Relaxed surfaces of Ca2HfO4 (P4122)

Miller indices refer to the conventional cell with roughly a = 6.6 Å, c = 9.2 Å. A slab's termination, or an adsorbate's site, needn't be the most stable one. Unless it was free, the lattice is the bulk crystal's, which may come from another functional.

A (110) slab (24 Ca, 12 Hf and 48 O atoms), relaxed in r2SCAN:
84
Lattice="9.2063 0 0 0 9.4562 0 0 0 29.2043" pbc="T T F"
Ca 0.486 7.874 8.377
O 0.369 0.804 8.538
O 6.738 8.156 8.564
O 2.229 3.087 8.701
Ca 0.015 3.389 8.688
Ca 6.808 5.838 8.7
O 4.617 6.253 8.715
O 2.567 8.4 8.743
O 4.381 0.833 8.785
Hf 2.361 1.134 8.934
O 9.204 5.747 8.924
Hf 4.732 8.237 8.913
O 7.003 3.622 9.066
Ca 3.442 4.677 9.737
Ca 7.835 0.172 9.837
O 0.044 7.933 10.83
O 2.341 1.047 10.892
O 4.72 8.368 10.876
Hf 6.914 3.582 11.028
O 9.05 3.729 11.024
O 7.159 5.711 11.048
Hf 0.041 5.845 10.981
Ca 4.661 1.26 11.082
Ca 2.386 8.184 11.108
O 6.939 1.553 11.254
O 4.824 3.613 11.278
O 2.121 5.864 11.258
Ca 1.155 2.385 12.271
Ca 5.801 6.995 12.298
O 0.182 5.934 13.148
O 6.705 3.629 13.255
Ca 9.169 8.271 13.348
O 4.576 1.552 13.376
Hf 4.631 3.595 13.429
O 2.512 3.768 13.407
Hf 2.281 5.891 13.431
O 2.299 7.939 13.357
Ca 6.909 1.265 13.492
O 4.374 5.737 13.49
O 0.036 1.074 13.721
O 6.84 8.393 13.73
Ca 8.089 4.754 14.614
Ca 3.486 9.43 14.59
O 4.639 3.654 15.483
O 2.237 5.791 15.474
Ca 2.306 3.463 15.712
O 8.977 8.447 15.714
O 7.116 0.96 15.798
Hf 0.028 1.133 15.776
O 9.18 3.176 15.829
O 6.903 6.245 15.848
Hf 6.884 8.294 15.774
O 2.102 1.099 15.95
Ca 4.566 5.913 15.856
O 4.785 8.25 16.056
Ca 5.758 2.343 16.934
Ca 1.198 7.189 16.906
O 0.221 1.115 17.927
O 6.724 8.321 17.946
O 2.336 3.175 17.951
Ca 0.058 3.468 18.122
Ca 6.989 6 18.096
O 4.447 0.999 18.18
Hf 2.311 1.146 18.177
Hf 4.644 8.339 18.223
O 2.556 8.474 18.156
O 6.944 3.681 18.312
O 0.117 5.817 18.328
O 4.647 6.251 18.374
Ca 3.232 4.556 19.367
Ca 8.045 0.051 19.467
O 2.4 1.106 20.138
Hf 6.964 3.594 20.271
Hf 0.129 5.947 20.291
O 4.601 8.438 20.281
O 8.984 3.895 20.419
Ca 4.618 1.339 20.516
O 6.833 1.641 20.503
O 7.17 5.784 20.462
O 0.014 7.931 20.49
Ca 2.205 8.346 20.504
O 2.135 6.029 20.64
O 4.972 3.924 20.666
Ca 5.089 6.311 20.828

A (110) slab (24 Ca, 12 Hf and 48 O atoms), relaxed in r2SCAN with the first 28 atoms held:
84
Lattice="9.2063 0 0 0 9.4562 0 0 0 28.2306" pbc="T T F"
O 6.697 3.555 12.238
O 0.208 5.901 12.238
O 4.561 1.505 12.358
Hf 4.603 3.548 12.444
O 2.509 3.754 12.437
O 4.396 5.702 12.437
Hf 2.302 5.908 12.444
O 2.343 7.951 12.358
Ca 6.905 1.202 12.467
Ca 0 8.254 12.467
O 0.042 1.093 12.77
O 6.863 8.363 12.77
Ca 3.452 0 13.637
Ca 8.055 4.728 13.619
O 4.645 3.635 14.487
O 2.26 5.821 14.487
O 7.112 0.974 14.82
Hf 0 1.18 14.812
Ca 2.302 3.526 14.79
Ca 4.603 5.93 14.79
Hf 6.905 8.276 14.812
O 8.999 8.482 14.82
O 9.164 3.223 14.899
O 6.946 6.233 14.899
O 2.094 1.173 15.019
O 4.811 8.284 15.019
Ca 5.754 2.355 15.992
Ca 1.151 7.101 15.992
O 0.287 1.227 7.629
Ca 0.013 3.506 7.65
Ca 6.891 5.95 7.65
O 6.618 8.229 7.629
O 4.306 0.858 7.733
O 2.599 8.599 7.733
O 2.28 3.191 7.757
O 4.624 6.265 7.757
Hf 2.227 1.229 7.919
Hf 4.678 8.227 7.919
O 6.956 3.702 8.052
O 9.155 5.754 8.052
Ca 8.055 0 8.751
Ca 3.452 4.728 8.787
O 2.304 1.075 9.894
O 4.601 8.382 9.894
Ca 4.654 1.246 10.016
Hf 6.919 3.55 9.983
Hf 9.192 5.907 9.983
Ca 2.251 8.21 10.016
O 8.999 3.761 10.089
O 7.112 5.695 10.089
O 6.966 1.491 10.218
O 9.145 7.965 10.218
O 4.796 3.575 10.341
O 2.109 5.881 10.341
Ca 1.13 2.424 11.182
Ca 5.775 7.032 11.182
O 0.252 1.243 17.053
Hf 2.325 1.193 17.142
Ca 0.065 3.552 17.097
Ca 6.839 5.905 17.097
O 6.653 8.214 17.053
Hf 4.58 8.264 17.142
O 2.366 3.217 17.171
O 4.538 6.239 17.171
O 4.417 0.975 17.262
O 2.488 8.481 17.262
O 6.952 3.612 17.445
O 9.159 5.844 17.445
Ca 8.055 0 18.149
Ca 3.452 4.728 18.508
O 2.217 1.035 19.286
O 4.688 8.421 19.286
Hf 6.876 3.541 19.377
Hf 0.028 5.916 19.377
Ca 4.544 1.25 19.564
O 4.939 3.432 19.646
O 9.034 3.839 19.624
O 7.077 5.617 19.624
O 1.966 6.025 19.646
Ca 2.36 8.206 19.564
O 7.332 1.561 19.688
O 8.779 7.895 19.688
Ca 0.405 1.848 20.273
Ca 6.499 7.609 20.273

A (001) slab (32 Ca, 16 Hf and 64 O atoms), relaxed in r2SCAN with the first 58 atoms held:
112
Lattice="6.6866 0 0 0 13.3731 0 0 0 33.4325" pbc="T T F"
Ca 1.678 5.009 12.113
Ca 1.678 11.695 12.113
O 3.484 1.825 13.056
O 3.484 8.512 13.056
O 6.395 4.849 13.222
O 6.395 11.536 13.222
Ca 4.986 0 13.264
O 6.395 1.837 13.306
Hf 5.012 3.343 13.264
Ca 4.986 6.687 13.264
O 6.395 8.524 13.306
Hf 5.012 10.03 13.264
O 3.484 4.861 13.472
O 3.484 11.548 13.472
Ca 1.678 1.678 14.415
Ca 1.678 8.365 14.415
O 4.861 3.484 15.358
O 4.861 10.17 15.358
O 1.837 6.395 15.524
O 1.837 13.082 15.524
Ca 0 4.986 15.565
Hf 3.343 5.012 15.565
O 4.849 6.395 15.607
Ca 0 11.673 15.565
Hf 3.343 11.699 15.565
O 4.849 13.082 15.607
O 1.825 3.484 15.773
O 1.825 10.17 15.773
Ca 5.009 1.678 16.716
Ca 5.009 8.365 16.716
O 3.203 4.861 17.659
O 3.203 11.548 17.659
O 0.291 1.837 17.825
O 0.291 8.524 17.825
Ca 1.7 0 17.867
Hf 1.674 3.343 17.867
O 0.291 4.849 17.909
Ca 1.7 6.687 17.867
Hf 1.674 10.03 17.867
O 0.291 11.536 17.909
O 3.203 1.825 18.075
O 3.203 8.512 18.075
Ca 5.009 5.009 19.018
Ca 5.009 11.695 19.018
O 1.825 3.203 19.961
O 1.825 9.889 19.961
O 4.849 0.291 20.127
O 4.849 6.978 20.127
O 1.837 0.291 20.21
Ca 0 1.7 20.169
Hf 3.343 1.674 20.169
O 1.837 6.978 20.21
Ca 0 8.387 20.169
Hf 3.343 8.361 20.169
O 4.861 3.203 20.376
O 4.861 9.889 20.376
Ca 1.678 5.009 21.319
Ca 1.678 11.695 21.319
Ca 5.076 9.558 8.207
O 3.079 4.843 8.406
O 3.291 11.284 8.419
O 0.359 8.573 8.534
Ca 1.746 0.066 8.584
O 0.477 1.849 8.611
Ca 1.721 6.596 8.614
O 0.187 11.393 8.693
O 3.191 1.823 8.948
Hf 1.719 3.402 8.863
O 3.218 8.505 8.868
Hf 1.711 10.081 8.874
O 0.356 4.889 8.965
Ca 4.947 4.882 9.629
Ca 4.975 11.929 9.869
O 1.796 9.861 10.819
O 1.867 0.201 10.909
Hf 3.37 1.665 10.936
Ca 6.68 1.71 10.892
O 1.833 3.179 10.861
O 4.847 6.928 10.928
O 4.895 0.314 11.029
O 1.85 6.97 10.98
Ca 0.009 8.277 10.978
Hf 3.382 8.27 10.967
O 4.885 9.87 11.051
O 4.855 3.199 11.177
O 3.458 1.811 22.301
O 3.529 8.519 22.298
O 6.35 1.781 22.404
Ca 4.997 13.352 22.432
Hf 5.035 3.311 22.457
O 6.445 4.769 22.509
O 6.48 8.542 22.514
Hf 5.092 9.993 22.512
O 6.431 11.581 22.462
O 3.519 4.841 22.592
Ca 5.072 6.716 22.594
O 3.493 11.598 22.596
Ca 1.507 1.735 23.505
Ca 1.742 8.402 23.802
O 4.864 3.32 24.534
O 1.763 6.235 24.536
O 4.889 10.332 24.514
Hf 3.263 4.951 24.561
Hf 3.317 11.664 24.561
O 2.031 13.307 24.747
Ca 0.042 11.755 24.797
Ca 0.006 4.848 24.853
O 4.832 6.087 24.856
O 1.836 10.396 24.903
O 4.834 13.105 24.889
O 2.062 3.324 25.061
Ca 3.739 1.575 25.364

A (210) slab (32 Ca, 16 Hf and 64 O atoms), relaxed in r2SCAN:
112
Lattice="9.2063 0 0 0 14.9516 0 0 0 27.8071" pbc="T T F"
O 5.999 13.599 7.724
Ca 6.769 0.715 7.827
O 4.569 1.253 7.961
O 9.002 0.823 8.208
O 6.648 3.192 8.574
Ca 3.822 14.278 8.622
O 2.478 3.291 8.839
Ca 4.544 10.465 8.806
O 6.626 10.709 8.82
Hf 4.636 2.964 8.898
Ca 9.078 2.96 8.86
O 0.264 5.25 9.305
Hf 6.796 12.681 9.256
O 8.853 12.843 9.345
O 4.462 5.005 9.495
Ca 6.854 5.273 9.56
Hf 2.302 5.184 9.671
O 4.588 12.464 9.69
Hf 9.174 14.846 9.92
O 2.342 7.172 9.98
O 7.066 14.715 10.058
Ca 0.118 7.431 10.161
O 2.117 14.738 10.252
O 7.005 7.36 10.481
O 0.039 1.764 10.813
O 4.594 2.359 10.767
Ca 6.904 9.652 10.808
Ca 2.281 2.087 10.862
O 4.583 9.973 10.951
Ca 0.509 11.663 11.007
O 0.032 9.491 11.131
O 6.725 11.995 11.419
O 2.316 4.464 11.49
Ca 3.444 8.167 11.641
Ca 5.846 0.703 11.658
Hf 4.636 11.929 11.701
Ca 4.581 4.456 11.826
O 6.836 4.843 11.795
O 2.54 12.066 11.82
O 0.221 13.96 12.097
O 4.425 13.979 12.312
Hf 2.309 14.121 12.33
Hf 6.904 6.766 12.435
O 9.025 6.94 12.461
O 4.804 6.664 12.671
O 2.263 1.127 12.906
Ca 9.165 1.385 13.066
O 7.127 8.802 13.068
Hf 0.027 8.958 13.1
Ca 1.107 5.258 13.204
Ca 7.852 12.764 13.238
O 2.125 8.905 13.345
O 6.901 1.441 13.5
O 0.009 10.953 13.668
O 4.697 11.452 13.7
Ca 6.992 3.739 13.82
Ca 2.389 11.213 13.987
O 0.094 3.5 14.107
O 4.612 3.998 14.139
O 2.298 13.51 14.307
O 6.728 6.047 14.462
Ca 3.249 2.187 14.569
Ca 5.71 9.693 14.603
Hf 4.631 5.994 14.707
O 2.524 6.15 14.739
Ca 4.562 13.566 14.741
O 6.867 13.824 14.901
O 0.201 8.288 15.136
O 4.422 8.012 15.346
Hf 2.301 8.185 15.372
Hf 6.913 0.83 15.477
O 9.028 0.972 15.495
O 4.824 0.992 15.71
O 7.143 2.886 15.987
O 2.233 10.109 16.012
Ca 9.184 10.496 15.981
Hf 0.033 3.023 16.106
Ca 1.243 14.249 16.149
Ca 8.047 6.785 16.166
O 6.919 10.487 16.317
O 2.122 2.957 16.388
O 4.636 5.461 16.676
Ca 5.112 3.288 16.8
O 9.186 4.978 16.856
Ca 6.885 12.864 16.945
Ca 2.301 5.299 17
O 9.197 12.593 17.04
O 4.642 13.188 16.994
O 2.402 7.592 17.326
O 6.72 0.214 17.555
Ca 4.721 7.521 17.646
O 2.463 0.236 17.749
O 6.945 7.78 17.827
Hf 4.571 0.106 17.887
O 9.191 2.488 18.117
Hf 6.905 9.768 18.136
Ca 2.251 9.679 18.247
O 9.066 9.947 18.312
O 4.25 2.108 18.462
O 4.867 9.702 18.502
Hf 2.192 2.27 18.551
Hf 0.033 11.987 18.909
Ca 4.475 11.991 18.947
O 2.023 4.242 18.987
Ca 9.147 4.487 19.001
O 7.082 11.66 18.968
Ca 8.425 0.673 19.185
O 2.045 11.76 19.233
O 4.398 14.128 19.599
O 9.172 13.698 19.846
Ca 2.166 14.236 19.98
O 1.396 1.353 20.083

A (100) slab (16 Ca, 8 Hf and 32 O atoms), relaxed in r2SCAN with the first 22 atoms held:
56
Lattice="6.6866 0 0 0 9.2063 0 0 0 28.3931" pbc="T T F"
O 3.203 0.208 12.662
O 3.484 4.396 12.662
O 6.395 4.645 12.65
O 0.291 9.164 12.65
Ca 0 2.302 12.788
Hf 3.343 2.302 12.813
Ca 1.678 5.754 12.81
Ca 5.009 8.055 12.81
O 1.837 2.343 14.197
O 4.849 2.26 14.197
Ca 1.7 0 14.488
Ca 4.986 4.603 14.488
O 1.837 6.863 14.779
O 4.849 6.946 14.779
Ca 5.009 1.151 16.166
Ca 1.678 3.452 16.166
Ca 0 6.905 16.188
Hf 3.343 6.905 16.162
O 0.291 0.042 16.325
O 6.395 4.561 16.325
O 3.484 4.811 16.313
O 3.203 8.999 16.313
Ca 2.141 0.255 7.954
Ca 4.547 4.346 7.953
O 3.344 2.301 8.124
O 4.781 6.586 8.096
O 1.905 7.221 8.096
Ca 0 6.906 9.259
Hf 3.343 6.904 9.437
O 0.466 0.334 9.487
Ca 4.966 1.293 9.522
Ca 1.722 3.309 9.521
O 6.221 4.266 9.487
O 3.327 4.834 9.766
O 3.361 8.974 9.766
O 4.955 6.682 10.977
O 1.732 7.127 10.977
Hf 5.008 4.623 11.16
Hf 1.679 9.186 11.162
O 1.828 2.095 11.34
O 4.858 2.508 11.34
O 1.804 7.097 17.664
O 4.87 6.704 17.77
Hf 1.641 0.013 17.883
Hf 5.084 4.65 17.915
O 5.024 2.478 17.965
O 1.772 2.117 18.105
O 3.284 0.164 19.125
Ca 1.737 5.597 19.229
Hf 3.602 2.198 19.304
O 3.462 4.271 19.264
O 6.526 4.584 19.294
O 0.291 9.17 19.339
Ca 5.067 8.234 19.471
Ca 6.678 2.26 19.674
O 4.805 1.858 20.735
